Relaxed structures from a DFT study of C on N's site next to C on N's site in Si3N4 (P63/m); on the N site with 3 Si at a mean 1.73 Å and the N site with 3 Si at a mean 1.73 Å

They can include metastable forms, forms that only their symmetry keeps from distorting, and reference structures, such as a clean host or a free molecule. Many lattices were held, and may come from another functional. Learned potentials proposed many of the starting structures, and made any amorphous part.

A supercell with the defect (2 C, 94 N and 72 Si atoms, charge -1, net moment 1 μB), relaxed in HSE06:
168
Lattice="0 -13.173 0 11.4082 -6.5865 0 -3.8027 6.5865 11.6245" pbc="T T T"
C 3.803 -2.195 0.594
N 8.67 -15.384 0.738
Si 5.437 -14.664 0.694
Si 10.035 -14.327 0.733
N 5.258 -12.923 0.721
N 8.97 -11.212 0.729
N 1.383 -11.145 0.738
Si -0.215 -10.491 0.733
Si 7.393 -10.492 0.729
N 0 -8.782 0.73
N 7.605 -8.781 0.74
N 4.818 -8.748 0.729
Si 1.588 -8.113 0.733
Si 9.193 -8.11 0.729
Si 6.23 -7.742 0.729
N 1.355 -6.402 0.738
N 9.027 -6.384 0.729
N 5.192 -4.678 0.721
Si 3.596 -3.963 0.694
N 0.957 -2.157 0.721
Si 2.375 -1.131 0.694
N 10.395 -17.59 2.188
Si 7.831 -15.851 2.181
N 6.27 -15.115 2.172
N 2.35 -13.358 2.172
N 9.991 -13.38 2.188
Si 5.188 -12.006 2.174
Si 9.812 -11.655 2.182
Si 2.207 -11.637 2.181
N 3.803 -10.969 2.184
N 6.586 -10.979 2.188
Si 4.013 -9.255 2.182
N 10.018 -8.566 2.188
N 2.43 -8.548 2.188
N 6.213 -6.8 2.188
Si 1.37 -5.442 2.181
Si 8.991 -5.434 2.182
Si 6.021 -5.075 2.174
N 2.788 -4.458 2.172
N -0.008 -4.394 2.184
N 7.612 -4.395 2.184
Si 0.199 -2.676 2.174
N 8.638 -15.359 3.64
Si 5.401 -14.692 3.606
Si 10.028 -14.327 3.643
N 5.209 -12.964 3.625
N 1.378 -11.185 3.64
N 8.978 -11.206 3.636
Si -0.211 -10.497 3.643
Si 7.396 -10.495 3.638
N 0 -8.782 3.643
N 4.819 -8.758 3.636
Si 1.591 -8.107 3.643
Si 9.194 -8.106 3.638
Si 6.226 -7.743 3.638
N 1.392 -6.387 3.64
N 9.019 -6.381 3.636
N 5.182 -4.615 3.625
Si 3.59 -3.917 3.606
N 1.017 -2.179 3.625
N 3.803 -2.195 3.594
Si 2.418 -1.149 3.606
N 7.605 -8.781 3.65
Si 5.182 -12.019 5.08
Si 2.21 -11.651 5.086
N 3.803 -10.977 5.085
N 6.586 -11 5.086
Si 4.012 -9.261 5.088
N 2.428 -8.553 5.097
N -1.412 -6.793 5.097
N 6.194 -6.79 5.086
Si 1.38 -5.432 5.086
Si 8.986 -5.43 5.088
Si -1.591 -5.067 5.088
Si 6.013 -5.064 5.08
N 0 -4.39 5.085
N 2.785 -4.412 5.07
N 7.605 -4.39 5.085
Si 0.213 -2.675 5.08
Si 7.817 -2.674 5.086
N -1.372 -1.969 5.086
N 6.231 -1.968 5.07
N 2.392 -0.205 5.071
N -1.016 2.174 5.097
N 8.621 -15.352 6.542
N 5.214 -12.969 6.532
N 1.38 -11.203 6.542
N 8.983 -11.186 6.533
Si 7.394 -10.497 6.537
N 4.834 -8.772 6.533
N 7.605 -8.781 6.543
Si 9.197 -8.107 6.538
Si 6.226 -7.741 6.538
N 1.407 -6.376 6.542
N 8.998 -6.386 6.533
N 5.174 -4.617 6.532
Si 3.592 -3.908 6.522
N 1.019 -2.172 6.532
N 3.803 -2.195 6.507
Si 5.392 -1.521 6.522
Si 2.425 -1.156 6.522
Si -0.211 -10.505 6.561
N 0 -8.782 6.571
Si 1.598 -8.103 6.562
Si -1.386 -7.737 6.562
Si 5.187 -12.022 7.987
N 3.809 -10.982 7.986
N 6.592 -11.006 7.989
Si 4.027 -9.265 7.992
N 2.466 -8.529 7.996
N -1.452 -6.772 7.996
N 6.186 -6.791 7.989
Si 1.387 -5.419 7.993
Si -1.595 -5.052 7.992
Si 6.008 -5.067 7.987
N 0.001 -4.382 7.986
N 2.784 -4.391 7.975
N 7.598 -4.393 7.986
Si 0.213 -2.669 7.987
Si 7.803 -2.675 7.993
N -1.37 -1.961 7.989
N 6.213 -1.979 7.975
N 2.411 -0.215 7.976
Si -2.433 1.146 7.992
Si 2.219 1.509 7.993
N -1.014 2.129 7.996
Si 7.39 -10.491 9.442
N 4.867 -8.798 9.434
N 7.605 -8.782 9.446
Si 6.232 -7.74 9.442
N 1.456 -6.336 9.446
N -2.419 -4.559 9.434
N 5.167 -4.624 9.44
Si 3.59 -3.905 9.435
N 1.017 -2.162 9.44
N 3.803 -2.195 9.424
Si -2.214 -1.526 9.442
Si 5.39 -1.524 9.435
Si 2.428 -1.156 9.435
N -2.447 0.185 9.434
N 5.224 0.201 9.44
N 1.39 1.908 9.446
N -2.846 4.43 9.446
Si 1.634 -8.077 9.475
Si -1.428 -7.719 9.475
Si -0.207 2.624 9.475
C 0 -8.782 9.574
Si 5.195 -12.026 10.897
N 3.82 -10.985 10.897
N 6.599 -11.007 10.899
Si 4.06 -9.269 10.898
N 2.551 -8.48 10.897
N 6.182 -6.797 10.9
N -1.537 -6.723 10.896
Si 1.389 -5.404 10.896
Si 6.001 -5.072 10.897
Si -1.608 -5.021 10.898
N -0.002 -4.371 10.897
N 2.784 -4.372 10.895
N 7.59 -4.402 10.897
Si 0.212 -2.66 10.897
Si 7.788 -2.68 10.896
N -1.372 -1.954 10.899
N 6.197 -1.989 10.895
N 2.427 -0.224 10.895
Si -2.453 1.119 10.898
Si 2.231 1.499 10.896
N -1.014 2.032 10.896
